Relaxed structures: Fm-3m BaSe(100) on Pm-3m CsPbF3(100)

5 cells of BaSe(100) on 5 of CsPbF3(100), with [03-1] along [012]; the film is strained by +2.7% and +2.7% in the plane and −0.7% along its normal. The learned potential PET-MAD placed the film on the substrate, for up to three pairs of terminations. DFT then relaxed up to 6 Å on each side of the interface, with the rest of the substrate held and the rest of the film rigid, and the same atoms of each slab alone.

The interface (30 Ba, 20 Cs, 60 F, 20 Pb and 30 Se atoms), relaxed in r2SCAN+rVV10:
160
Lattice="4.8015 9.603 0 -9.603 4.8015 0 0 0 50.4" pbc="T T F"
Pb -2.411 2.399 7.397
Pb -7.212 7.2 7.397
Pb -2.411 7.2 7.397
Pb 2.391 7.2 7.397
Pb -2.411 12.002 7.397
F -0.001 2.4 7.807
F -7.214 4.804 7.806
F -2.412 4.804 7.806
F 2.389 4.804 7.806
F -4.802 7.201 7.807
F -0.001 7.201 7.807
F -2.412 9.605 7.806
F 2.389 9.605 7.806
F -4.802 12.003 7.807
F -0.001 12.003 7.807
F -2.404 2.399 9.605
F -7.206 7.201 9.605
F -2.404 7.201 9.605
F 2.397 7.201 9.605
F -2.404 12.002 9.605
Cs -4.807 4.801 9.745
Cs -0.005 4.801 9.745
Cs -4.807 9.602 9.745
Cs -0.005 9.602 9.745
Cs 4.796 9.602 9.745
F -4.801 2.401 12.095
Pb -2.401 2.401 12.095
F 0 2.401 12.095
F -7.202 4.801 12.095
F -2.401 4.801 12.095
F 2.401 4.801 12.095
Pb -7.202 7.202 12.095
F -4.801 7.202 12.095
Pb -2.401 7.202 12.095
F 0 7.202 12.095
Pb 2.401 7.202 12.095
F -2.401 9.603 12.095
F 2.401 9.603 12.095
F -4.801 12.004 12.095
Pb -2.401 12.004 12.095
Cs 0 0 14.496
F -2.401 2.401 14.496
Cs -4.801 4.801 14.496
Cs 0 4.801 14.496
F -7.202 7.202 14.496
F -2.401 7.202 14.496
F 2.401 7.202 14.496
Cs -4.801 9.603 14.496
Cs 0 9.603 14.496
F -2.401 12.004 14.496
F -4.801 2.401 16.897
Pb -2.401 2.401 16.897
F 0 2.401 16.897
F -7.202 4.801 16.897
F -2.401 4.801 16.897
F 2.401 4.801 16.897
Pb -7.202 7.202 16.897
F -4.801 7.202 16.897
Pb -2.401 7.202 16.897
F 0 7.202 16.897
Pb 2.401 7.202 16.897
F -2.401 9.603 16.897
F 2.401 9.603 16.897
F -4.801 12.004 16.897
Pb -2.401 12.004 16.897
Cs 0 0 19.297
F -2.401 2.401 19.297
Cs -4.801 4.801 19.297
Cs 0 4.801 19.297
F -7.202 7.202 19.297
F -2.401 7.202 19.297
F 2.401 7.202 19.297
Cs -4.801 9.603 19.297
Cs 0 9.603 19.297
F -2.401 12.004 19.297
F -0.001 7.222 21.136
F -2.384 9.608 21.146
F 2.38 9.601 21.132
F 0.006 11.987 21.141
F -0.011 2.374 21.326
F -7.171 4.792 21.325
F 2.374 4.822 21.327
F -4.784 7.233 21.325
F -2.399 4.8 21.395
F -4.801 12.008 21.395
Pb -7.202 7.208 21.516
Pb -2.53 2.401 21.655
Pb -2.268 7.203 21.653
Pb 2.4 7.337 21.655
Pb -2.401 11.877 21.653
Cs 0.162 4.444 23.525
Cs -9.231 4.967 23.525
Cs -4.975 5.171 23.526
Cs -5.153 9.429 23.528
Cs 0 9.617 23.47
F -3.759 2.752 23.991
F -1.023 6.883 23.989
F 2.731 8.604 23.992
F -2.74 10.669 23.989
F -7.207 7.214 24.098
Se -0.906 2.83 26.523
Se -7.597 3.92 26.521
Se 2.81 5.739 26.512
Se -3.888 6.828 26.51
Ba -4.168 3.24 26.589
Ba -0.623 6.416 26.585
Ba 3.213 9.007 26.586
Ba -3.214 10.264 26.588
Ba -7.199 7.229 26.696
Se 0 9.631 26.82
Ba 2.872 5.787 29.849
Ba -3.844 6.766 29.848
Ba -0.949 2.9 29.851
Se -4.291 3.398 29.859
Ba -7.666 3.879 29.851
Se -0.502 6.268 29.858
Se -7.197 7.234 29.922
Se 3.37 9.128 29.859
Se -3.364 10.14 29.859
Ba 0.003 9.634 29.969
Se -0.956 2.912 33.157
Ba -4.317 3.392 33.157
Se -7.679 3.872 33.157
Se 2.885 5.793 33.157
Ba -0.476 6.273 33.157
Se -3.837 6.753 33.157
Ba -7.198 7.234 33.157
Ba 3.365 9.154 33.157
Se 0.004 9.634 33.157
Ba -3.357 10.114 33.157
Ba -0.956 2.912 36.437
Se -4.317 3.392 36.437
Ba -7.679 3.872 36.437
Ba 2.885 5.793 36.437
Se -0.476 6.273 36.437
Ba -3.837 6.753 36.437
Se -7.198 7.234 36.437
Se 3.365 9.154 36.437
Ba 0.004 9.634 36.437
Se -3.357 10.114 36.437
Se -0.957 2.911 39.725
Ba -4.312 3.395 39.732
Se -7.679 3.872 39.725
Se 2.884 5.792 39.725
Ba -0.471 6.276 39.732
Se -3.838 6.753 39.725
Ba -7.193 7.236 39.732
Ba 3.37 9.157 39.732
Se 0.003 9.633 39.725
Ba -3.352 10.117 39.732
Ba -0.954 2.91 42.924
Ba -7.676 3.87 42.924
Ba 2.887 5.791 42.924
Ba -3.835 6.751 42.924
Ba 0.007 9.632 42.924
Se -4.316 3.39 42.952
Se -0.474 6.271 42.952
Se -7.196 7.231 42.952
Se 3.367 9.152 42.952
Se -3.355 10.112 42.952

The strained slab of Fm-3m BaSe(100) alone (30 Ba and 30 Se atoms), relaxed in r2SCAN+rVV10:
60
Lattice="4.8015 9.603 0 -9.603 4.8015 0 0 0 30.24" pbc="T T F"
Se -0.952 2.923 6.962
Ba -4.317 3.401 6.993
Se -7.674 3.884 6.962
Se 2.886 5.803 6.962
Ba -0.472 6.283 6.993
Se -3.831 6.765 6.961
Ba -7.197 7.244 6.991
Ba 3.37 9.165 6.994
Se 0.004 9.648 6.963
Ba -3.35 10.12 6.994
Ba -0.956 2.924 10.187
Se -4.317 3.406 10.195
Ba -7.676 3.886 10.187
Ba 2.888 5.803 10.186
Se -0.476 6.285 10.195
Ba -3.837 6.764 10.187
Se -7.198 7.245 10.194
Se 3.365 9.166 10.196
Ba 0.004 9.644 10.187
Se -3.357 10.127 10.197
Se -0.956 2.924 13.484
Ba -4.317 3.404 13.484
Se -7.678 3.885 13.484
Se 2.885 5.805 13.484
Ba -0.476 6.285 13.484
Se -3.837 6.765 13.484
Ba -7.198 7.246 13.484
Ba 3.365 9.166 13.484
Se 0.004 9.646 13.484
Ba -3.357 10.127 13.484
Ba -0.956 2.924 16.764
Se -4.317 3.404 16.764
Ba -7.678 3.885 16.764
Ba 2.885 5.805 16.764
Se -0.476 6.285 16.764
Ba -3.837 6.765 16.764
Se -7.198 7.246 16.764
Se 3.365 9.166 16.764
Ba 0.004 9.646 16.764
Se -3.357 10.127 16.764
Se -0.957 2.923 20.052
Ba -4.312 3.407 20.059
Se -7.679 3.884 20.052
Se 2.884 5.804 20.052
Ba -0.47 6.288 20.059
Se -3.838 6.764 20.052
Ba -7.193 7.248 20.059
Ba 3.371 9.169 20.059
Se 0.003 9.645 20.052
Ba -3.351 10.129 20.059
Ba -0.953 2.922 23.251
Se -4.315 3.402 23.279
Ba -7.676 3.882 23.251
Ba 2.888 5.803 23.251
Se -0.474 6.283 23.279
Ba -3.834 6.763 23.251
Se -7.196 7.243 23.279
Se 3.367 9.164 23.279
Ba 0.007 9.644 23.251
Se -3.355 10.124 23.279

The interface (30 Ba, 20 Cs, 60 F, 20 Pb and 30 Se atoms), relaxed in r2SCAN+rVV10:
160
Lattice="4.8015 9.603 0 -9.603 4.8015 0 0 0 50.4" pbc="T T F"
F -2.426 2.401 7.226
F -7.227 7.202 7.226
F -2.426 7.202 7.226
F 2.376 7.202 7.226
F -2.426 12.004 7.226
Cs -9.581 4.804 7.39
Cs -4.78 4.804 7.39
Cs 0.022 4.804 7.39
Cs -4.78 9.606 7.39
Cs 0.022 9.606 7.39
F 0.057 2.371 9.412
F -7.257 4.824 9.417
F -2.455 4.824 9.417
F 2.346 4.824 9.417
F -4.745 7.172 9.412
F 0.057 7.172 9.412
F -2.455 9.626 9.417
F 2.346 9.626 9.417
F -4.745 11.974 9.412
F 0.057 11.974 9.412
Pb -2.368 2.416 9.525
Pb -7.169 7.218 9.525
Pb -2.368 7.218 9.525
Pb 2.434 7.218 9.525
Pb -2.368 12.019 9.525
Cs 0 0 12.066
F -2.401 2.401 12.066
Cs -4.801 4.801 12.066
Cs 0 4.801 12.066
F -7.202 7.202 12.066
F -2.401 7.202 12.066
F 2.401 7.202 12.066
Cs -4.801 9.603 12.066
Cs 0 9.603 12.066
F -2.401 12.004 12.066
F -4.801 2.401 14.467
Pb -2.401 2.401 14.467
F 0 2.401 14.467
F -7.202 4.801 14.467
F -2.401 4.801 14.467
F 2.401 4.801 14.467
Pb -7.202 7.202 14.467
F -4.801 7.202 14.467
Pb -2.401 7.202 14.467
F 0 7.202 14.467
Pb 2.401 7.202 14.467
F -2.401 9.603 14.467
F 2.401 9.603 14.467
F -4.801 12.004 14.467
Pb -2.401 12.004 14.467
Cs 0 0 16.868
F -2.401 2.401 16.868
Cs -4.801 4.801 16.868
Cs 0 4.801 16.868
F -7.202 7.202 16.868
F -2.401 7.202 16.868
F 2.401 7.202 16.868
Cs -4.801 9.603 16.868
Cs 0 9.603 16.868
F -2.401 12.004 16.868
F -4.801 2.401 19.268
Pb -2.401 2.401 19.268
F 0 2.401 19.268
F -7.202 4.801 19.268
F -2.401 4.801 19.268
F 2.401 4.801 19.268
Pb -7.202 7.202 19.268
F -4.801 7.202 19.268
Pb -2.401 7.202 19.268
F 0 7.202 19.268
Pb 2.401 7.202 19.268
F -2.401 9.603 19.268
F 2.401 9.603 19.268
F -4.801 12.004 19.268
Pb -2.401 12.004 19.268
Cs -4.695 9.505 21.336
Cs -0.45 4.746 21.649
Cs -9.504 4.897 21.618
Cs 0.153 9.743 21.582
F -2.516 2.478 21.667
F -2.707 6.971 21.736
F 2.317 7.653 21.683
F -6.89 6.794 21.785
F -2.372 12.38 21.753
Cs -4.762 4.615 22.043
F 2.244 4.608 22.705
F -2.246 9.572 23.14
F -4.914 11.896 23.129
F -0.048 7.196 23.36
Pb 2.329 6.81 23.721
Pb -7.005 7.532 23.932
Pb -2.308 7.541 23.992
Pb -2.839 11.997 23.985
Pb -2.314 2.057 24.176
F 0.239 2.21 24.171
F -7.678 4.706 24.174
F -4.721 8.527 24.238
F -4.716 2.378 24.337
F -2.122 4.416 24.312
F 2.297 9.066 24.463
Se 1.649 4.693 26.641
Ba -8.51 5.88 26.556
Ba -1.708 5.125 26.752
Se -5.105 5.673 26.776
Se -1.296 8.567 26.763
Ba -4.681 8.98 26.812
Ba -0.669 11.963 26.815
Se -4.226 12.264 26.828
Ba 2.036 8.153 26.918
Se -2.196 1.853 27.028
Ba 1.611 4.626 30.011
Ba -5.121 5.639 30.037
Se -8.474 6.085 30.016
Se -1.728 5.158 30.069
Se 2.078 8.037 30.111
Ba -1.296 8.512 30.078
Se -4.639 8.991 30.098
Se -0.771 11.865 30.088
Ba -4.136 12.348 30.084
Ba -2.196 1.811 30.179
Se -2.228 1.786 33.36
Se 1.613 4.666 33.36
Ba -1.748 5.147 33.36
Se -5.109 5.627 33.36
Ba -8.47 6.107 33.36
Ba 2.094 8.028 33.36
Se -1.267 8.508 33.36
Ba -4.628 8.988 33.36
Ba -0.787 11.869 33.36
Se -4.148 12.349 33.36
Ba -2.228 1.786 36.64
Ba 1.613 4.666 36.64
Se -1.748 5.147 36.64
Ba -5.109 5.627 36.64
Se -8.47 6.107 36.64
Se 2.094 8.028 36.64
Ba -1.267 8.508 36.64
Se -4.628 8.988 36.64
Se -0.787 11.869 36.64
Ba -4.148 12.349 36.64
Se -2.229 1.785 39.928
Se 1.613 4.666 39.928
Ba -1.742 5.149 39.935
Se -5.109 5.626 39.928
Ba -8.464 6.109 39.935
Ba 2.099 8.03 39.935
Se -1.268 8.507 39.928
Ba -4.623 8.99 39.935
Ba -0.782 11.871 39.935
Se -4.149 12.348 39.928
Ba -2.225 1.784 43.127
Ba 1.616 4.664 43.127
Ba -5.106 5.625 43.127
Ba -1.265 8.505 43.127
Ba -4.146 12.347 43.127
Se -1.746 5.144 43.155
Se -8.468 6.105 43.155
Se 2.096 8.025 43.155
Se -4.626 8.986 43.155
Se -0.785 11.867 43.155
